Relaxed structures from a DFT study of Mg in place of Al at the 180° domain wall on (21-30) in wurtzite AlN

They can include metastable forms and reference structures, such as a clean host or a free molecule. Learned potentials proposed many of the starting structures, and made any amorphous part.

The defect with the wall at one place (Al161MgN162, charge -1), relaxed in r2SCAN+rVV10:
324
Lattice="14.9181 0 0 0 8.2116 0 -0.0002 2.931 27.5021" pbc="T T T"
N 2.643 0.241 0.375
N 7.615 0.241 0.375
N 12.587 0.241 0.374
Al 4.557 0.253 0.382
Al 9.529 0.253 0.381
Al 14.502 0.253 0.381
N 0.155 1.985 0.713
Al 2.071 1.971 0.718
N 5.128 1.985 0.715
Al 7.043 1.971 0.718
N 10.1 1.985 0.714
Al 12.015 1.971 0.717
N 2.639 5.527 1.396
Al 4.558 5.53 1.407
N 7.61 5.527 1.396
Al 9.53 5.53 1.405
N 12.583 5.527 1.395
Al 14.503 5.53 1.405
N 0.169 7.279 1.709
Al 2.055 7.273 1.704
N 5.141 7.28 1.711
Al 7.028 7.273 1.704
N 10.113 7.279 1.71
Al 12 7.273 1.703
N 2.652 2.59 2.388
Al 4.543 2.588 2.387
N 7.624 2.59 2.388
Al 9.515 2.588 2.385
N 12.597 2.59 2.386
Al 14.488 2.589 2.384
N 0.166 4.342 2.723
Al 2.058 4.347 2.724
N 5.139 4.342 2.728
Al 7.03 4.347 2.724
N 10.111 4.342 2.726
Al 12.003 4.347 2.722
N 2.648 7.866 3.399
Al 4.544 7.868 3.409
N 7.62 7.866 3.399
Al 9.517 7.868 3.407
N 12.592 7.866 3.397
Al 14.489 7.869 3.406
N 0.162 1.415 3.736
Al 2.059 1.413 3.745
N 5.134 1.415 3.741
Al 7.032 1.413 3.745
N 10.107 1.415 3.738
Al 12.005 1.413 3.743
N 2.649 4.931 4.416
Al 4.545 4.931 4.426
N 7.621 4.931 4.417
Al 9.517 4.931 4.423
N 12.593 4.931 4.414
Al 14.49 4.932 4.419
N 0.161 6.691 4.75
Al 2.06 6.692 4.758
N 5.135 6.691 4.755
Al 7.033 6.692 4.758
N 10.107 6.691 4.752
Al 12.006 6.692 4.756
N 2.649 1.999 5.432
Al 4.546 1.999 5.439
N 7.621 1.999 5.433
Al 9.519 1.999 5.436
N 12.593 1.999 5.429
Al 14.492 1.999 5.434
N 0.162 3.758 5.759
Al 2.06 3.759 5.776
N 5.136 3.758 5.772
Al 7.033 3.759 5.776
N 10.107 3.758 5.768
Al 12.005 3.759 5.773
N 2.649 7.278 6.447
N 7.622 7.278 6.447
N 12.593 7.277 6.444
Al 4.546 7.277 6.455
Al 9.52 7.278 6.452
Al 14.492 7.278 6.451
N 0.162 0.825 6.779
Al 2.059 0.826 6.794
N 5.136 0.825 6.787
Al 7.033 0.825 6.793
N 10.108 0.825 6.783
Al 12.008 0.826 6.791
N 2.652 4.345 7.461
Al 4.547 4.344 7.472
N 7.623 4.345 7.463
Al 9.521 4.344 7.467
N 12.591 4.345 7.456
Al 14.49 4.345 7.456
N 0.162 6.1 7.791
Al 2.059 6.103 7.809
N 5.138 6.104 7.802
Al 7.035 6.104 7.808
N 10.108 6.103 7.799
Al 12.007 6.103 7.806
N 2.65 1.412 8.479
Al 4.546 1.412 8.488
N 7.625 1.412 8.478
Al 9.523 1.411 8.484
N 12.595 1.412 8.475
Al 14.496 1.412 8.483
N 0.162 3.177 8.787
Al 2.058 3.174 8.826
N 5.141 3.17 8.817
Al 7.036 3.171 8.823
N 10.108 3.172 8.812
Al 12.009 3.172 8.823
N 2.653 6.689 9.493
Al 4.547 6.69 9.504
N 7.627 6.69 9.494
Al 9.525 6.689 9.5
N 12.592 6.687 9.491
Al 14.493 6.681 9.497
N 0.163 8.431 9.811
Al 2.057 8.448 9.842
N 5.142 8.45 9.832
Al 7.037 8.45 9.838
N 10.109 8.447 9.829
Al 12.01 8.449 9.839
Al 14.499 3.749 10.504
N 2.667 3.764 10.504
Al 4.554 3.759 10.518
N 7.622 3.759 10.509
Al 9.521 3.758 10.513
N 12.591 3.759 10.505
N 0.164 5.518 10.848
Al 2.061 5.516 10.859
N 5.146 5.519 10.851
Al 7.038 5.519 10.855
N 10.108 5.518 10.851
Al 12.012 5.515 10.859
N 2.668 9.029 11.525
Al 4.554 9.035 11.534
N 7.623 9.033 11.526
Al 9.522 9.035 11.528
N 12.59 9.035 11.521
Al 14.499 9.045 11.513
N 0.203 2.546 11.739
N 10.091 2.579 11.849
Al 2.05 2.579 11.855
N 5.145 2.585 11.87
Al 7.044 2.585 11.875
Al 12 2.586 11.876
N 2.666 6.108 12.541
N 7.624 6.104 12.546
N 12.591 6.107 12.546
Al 4.553 6.104 12.551
Al 9.524 6.107 12.551
Al 14.501 6.117 12.562
N 0.163 7.887 12.876
Al 2.057 7.866 12.883
N 5.147 7.864 12.886
Al 7.037 7.863 12.883
N 10.108 7.869 12.884
Al 12.013 7.867 12.883
N 2.638 3.166 13.564
Al 4.535 3.17 13.563
N 7.64 3.167 13.564
Al 9.556 3.17 13.563
N 12.46 3.165 13.565
Mg 14.508 3.163 13.562
Al 2.046 4.941 13.902
N 5.143 4.926 13.905
Al 7.042 4.922 13.899
N 10.091 4.946 13.909
Al 11.999 4.92 13.898
N 0.199 5.051 13.93
N 2.667 8.441 14.579
Al 4.549 8.446 14.582
N 7.627 8.449 14.578
Al 9.52 8.445 14.585
N 12.594 8.447 14.582
Al 14.498 8.442 14.601
Al 2.046 1.983 14.936
N 5.148 1.994 14.916
Al 7.04 1.996 14.917
N 10.094 1.982 14.934
Al 11.995 1.996 14.918
N 0.206 1.907 15.027
N 2.67 5.518 15.608
Al 4.546 5.522 15.603
N 7.629 5.515 15.6
Al 9.516 5.523 15.605
N 12.593 5.512 15.603
Al 14.49 5.522 15.6
N 0.142 7.258 15.944
Al 2.058 7.262 15.9
N 5.135 7.268 15.912
Al 7.049 7.264 15.901
N 10.094 7.268 15.919
Al 12.021 7.262 15.903
N 2.666 2.607 16.601
Al 4.567 2.614 16.587
N 7.611 2.597 16.599
Al 9.528 2.608 16.593
N 12.577 2.59 16.606
Al 14.504 2.592 16.6
N 0.152 4.333 16.944
Al 2.066 4.329 16.92
N 5.14 4.345 16.935
Al 7.048 4.331 16.927
N 10.096 4.341 16.939
Al 12.018 4.325 16.923
Al 0.254 7.885 17.694
N 2.173 7.872 17.689
Al 5.229 7.875 17.684
N 7.145 7.862 17.688
Al 10.201 7.876 17.689
N 12.11 7.862 17.693
Al 2.747 9.601 18.022
N 4.667 9.607 18.028
Al 7.712 9.594 18.026
N 9.625 9.607 18.035
Al 12.684 9.593 18.032
N 14.589 9.605 18.062
Al 0.253 4.941 18.709
N 2.175 4.942 18.71
Al 5.227 4.942 18.709
N 7.149 4.939 18.712
Al 10.201 4.941 18.712
N 12.118 4.938 18.711
Al 2.756 6.688 19.005
N 4.645 6.691 19.023
Al 7.731 6.685 19.01
N 9.616 6.691 19.027
Al 12.705 6.683 19.009
N 14.59 6.691 19.032
Al 0.27 10.213 19.703
N 2.164 10.216 19.705
Al 5.243 10.212 19.692
N 7.134 10.214 19.706
Al 10.213 10.212 19.696
N 12.101 10.214 19.712
Al 2.755 3.762 20.026
N 4.648 3.755 20.041
Al 7.728 3.759 20.03
N 9.618 3.755 20.044
Al 12.701 3.758 20.03
N 14.592 3.757 20.048
Al 0.269 7.281 20.715
N 2.167 7.28 20.715
Al 5.24 7.281 20.712
N 7.138 7.279 20.715
Al 10.215 7.28 20.714
N 12.111 7.279 20.716
Al 2.754 9.038 21.051
N 4.652 9.039 21.057
Al 7.726 9.036 21.052
N 9.623 9.038 21.059
Al 12.7 9.036 21.054
N 14.598 9.038 21.067
Al 0.269 4.344 21.732
N 2.166 4.344 21.732
Al 5.241 4.343 21.729
N 7.137 4.343 21.732
Al 10.214 4.343 21.73
N 12.11 4.344 21.733
Al 2.753 6.104 22.062
N 4.652 6.103 22.068
Al 7.725 6.104 22.062
N 9.624 6.103 22.069
Al 12.699 6.104 22.063
N 14.598 6.104 22.072
Al 5.239 9.623 22.746
Al 10.212 9.623 22.747
Al 0.268 9.623 22.751
N 2.167 9.624 22.751
N 7.138 9.624 22.75
N 12.111 9.624 22.753
Al 2.755 3.173 23.078
N 4.652 3.172 23.086
Al 7.728 3.172 23.079
N 9.624 3.172 23.087
Al 12.701 3.172 23.079
N 14.598 3.173 23.089
Al 0.269 6.691 23.759
N 2.167 6.688 23.762
Al 5.241 6.69 23.757
N 7.138 6.687 23.761
Al 10.214 6.69 23.757
N 12.111 6.688 23.762
Al 2.756 8.446 24.095
N 4.653 8.448 24.103
Al 7.729 8.445 24.095
N 9.625 8.447 24.104
Al 12.702 8.445 24.096
N 14.599 8.448 24.107
Al 0.27 3.757 24.781
N 2.162 3.761 24.776
Al 5.242 3.756 24.78
N 7.134 3.761 24.776
Al 10.215 3.756 24.78
N 12.106 3.761 24.776
Al 2.758 5.515 25.116
N 4.649 5.513 25.114
Al 7.73 5.514 25.116
N 9.62 5.513 25.114
Al 12.703 5.514 25.116
N 14.594 5.513 25.115
Al 0.273 9.041 25.801
N 2.16 9.035 25.793
Al 5.245 9.041 25.799
N 7.131 9.034 25.792
Al 10.217 9.041 25.799
N 12.104 9.035 25.792
Al 2.742 10.784 26.097
N 4.662 10.787 26.107
Al 7.714 10.784 26.097
N 9.634 10.787 26.106
Al 12.687 10.784 26.097
N 14.607 10.787 26.107
Al 0.258 6.132 26.785
N 2.173 6.118 26.788
Al 5.23 6.131 26.785
N 7.145 6.118 26.788
Al 10.202 6.131 26.784
N 12.117 6.118 26.787
Al 2.744 7.85 27.122
Al 7.715 7.85 27.122
Al 12.688 7.85 27.121
N 4.658 7.862 27.128
N 9.63 7.862 27.127
N 14.603 7.862 27.127
